Relaxed structures from a DFT study of the gas-phase reaction C6H5NH2 + cyclo[OSiH2OSiH2OSiH2OSiH2] → C6H5NHSiH2OSiH2OSiH2OSiH2OH; second reactant: a molecular model of a siloxane ring of four Si, surface modeled: silica

They can include metastable forms and fragments. Learned potentials proposed many of the starting structures.

A free molecule (6 C, 15 H, 1 N, 4 O and 4 Si atoms, singlet), relaxed in ωB97X-D3(BJ):
30
pbc="F F F"
O 1.522 -0.064 -1.967
H 1.87 0.005 -1.069
Si 0.483 1.084 -2.489
H 0.308 0.824 -3.936
H 0.99 2.453 -2.235
O -0.986 0.995 -1.755
Si -2.33 0.076 -1.826
H -2.935 0.174 -3.174
H -3.261 0.58 -0.788
O -2.012 -1.497 -1.553
Si -1.29 -2.602 -0.593
H 0.177 -2.495 -0.736
H -1.785 -3.938 -0.987
O -1.694 -2.367 0.976
Si -1.919 -1.102 1.99
H -1.384 -1.519 3.305
H -3.352 -0.737 2.062
N -1.128 0.325 1.425
H -1.697 1.106 1.14
C 0.246 0.54 1.295
C 0.737 1.798 0.908
H 0.031 2.611 0.715
C 2.105 2.01 0.755
H 2.462 2.996 0.444
C 3.017 0.974 0.98
H 4.089 1.139 0.851
C 2.533 -0.277 1.372
H 3.229 -1.101 1.552
C 1.164 -0.498 1.526
H 0.809 -1.492 1.814

The reactants' complex (6 C, 15 H, 1 N, 4 O and 4 Si atoms, singlet), relaxed in ωB97X-D3(BJ):
30
pbc="F F F"
N 0.123 2.023 0.165
H -0.192 2.539 0.973
H 0.296 2.638 -0.616
C 1.165 1.118 0.429
C 1.316 0.559 1.706
H 0.648 0.874 2.513
C 2.295 -0.404 1.94
H 2.394 -0.834 2.942
C 3.141 -0.827 0.913
H 3.904 -1.586 1.1
C 3.001 -0.26 -0.355
H 3.658 -0.574 -1.171
C 2.024 0.705 -0.6
H 1.911 1.134 -1.6
O -0.646 -0.063 -2.198
Si -0.252 -1.598 -1.796
H 1.097 -1.882 -2.318
H -1.263 -2.51 -2.393
O -0.252 -1.814 -0.183
Si -1.167 -1.772 1.162
H -2.306 -2.71 0.986
H -0.336 -2.153 2.319
O -1.77 -0.277 1.434
Si -2.87 0.741 0.792
H -4.226 0.308 1.202
H -2.597 2.106 1.297
O -2.845 0.702 -0.837
Si -1.948 0.918 -2.182
H -2.822 0.579 -3.329
H -1.482 2.319 -2.293
